Relaxed surfaces of TcBr3 (Pmmn)

Miller indices refer to the conventional cell with roughly a = 6.0 Å, b = 11.1 Å, c = 6.4 Å. A slab's termination, or an adsorbate's site, needn't be the most stable one. Unless it was free, the lattice is the bulk crystal's, which may come from another functional.

A (010) slab (24 Br and 8 Tc atoms), relaxed in r2SCAN+rVV10:
32
Lattice="8.8413 0 0 -0.6269 8.819 0 0 0 23.6919" pbc="T T F"
Br 4.996 1.566 7.203
Br 0.262 5.976 7.203
Br 1.48 0.738 7.351
Br 5.587 5.148 7.351
Tc 3.293 1.248 9.042
Br 7.707 3.122 9.026
Tc 5.156 3.25 9.037
Br 2.684 3.684 9.044
Tc 7.4 5.658 9.042
Br 2.973 7.531 9.026
Tc 0.422 7.66 9.037
Br 6.792 8.093 9.044
Br 1.439 0.676 10.733
Br 5.547 5.086 10.733
Br 4.976 1.513 10.866
Br 0.242 5.923 10.866
Br 7.973 2.896 12.826
Br 3.238 7.306 12.826
Br 2.668 3.733 12.959
Br 6.775 8.143 12.959
Br 1.423 0.726 14.648
Tc 0.814 3.161 14.65
Br 5.53 5.135 14.648
Tc 4.921 7.571 14.65
Tc 7.792 1.159 14.655
Br 5.242 1.288 14.666
Tc 3.058 5.569 14.655
Br 0.508 5.698 14.666
Br 2.627 3.671 16.341
Br 6.734 8.081 16.341
Br 7.952 2.843 16.489
Br 3.218 7.253 16.489

A (001) slab (48 Br and 16 Tc atoms), relaxed in r2SCAN+rVV10:
64
Lattice="12.052 0 0 -6.0344 11.1977 0 0 0 27.9507" pbc="T T F"
Br -1.509 2.799 7.21
Br 4.517 2.799 7.21
Br 1.531 0.979 8.098
Br 7.557 0.979 8.098
Br 1.478 4.62 8.098
Br 7.504 4.62 8.098
Tc 0.138 2.801 9.16
Tc 2.871 2.797 9.16
Tc 6.164 2.801 9.16
Tc 8.897 2.797 9.16
Br 4.552 1.11 10.132
Br 10.578 1.11 10.132
Br -1.544 4.489 10.132
Br 4.482 4.489 10.132
Br -1.513 8.398 10.191
Br 4.513 8.398 10.191
Br 1.504 2.799 11.266
Br 7.53 2.799 11.266
Br 1.536 6.709 11.326
Br 7.562 6.709 11.326
Br -4.561 10.088 11.326
Br 1.465 10.088 11.326
Tc -2.88 8.401 12.299
Tc -0.145 8.396 12.299
Tc 3.146 8.401 12.299
Tc 5.881 8.396 12.299
Br -1.487 6.572 13.348
Br 4.539 6.572 13.348
Br -1.538 10.224 13.348
Br 4.488 10.224 13.348
Br -1.509 2.799 13.699
Br 4.517 2.799 13.699
Br -4.526 8.398 14.252
Br 1.5 8.398 14.252
Br 1.53 0.973 14.603
Br 7.556 0.973 14.603
Br 1.479 4.625 14.603
Br 7.505 4.625 14.603
Tc 0.137 2.802 15.652
Tc 2.872 2.797 15.652
Tc 6.163 2.802 15.652
Tc 8.898 2.797 15.652
Br 4.553 1.11 16.625
Br 10.579 1.11 16.625
Br -1.544 4.489 16.625
Br 4.482 4.489 16.625
Br -1.513 8.398 16.684
Br 4.513 8.398 16.684
Br 1.504 2.799 17.76
Br 7.53 2.799 17.76
Br 1.535 6.709 17.819
Br 7.561 6.709 17.819
Br -4.561 10.088 17.819
Br 1.465 10.088 17.819
Tc -2.879 8.4 18.791
Tc -0.146 8.396 18.791
Tc 3.147 8.4 18.791
Tc 5.88 8.396 18.791
Br -1.486 6.577 19.853
Br 4.54 6.577 19.853
Br -1.539 10.219 19.853
Br 4.487 10.219 19.853
Br -4.526 8.398 20.741
Br 1.5 8.398 20.741
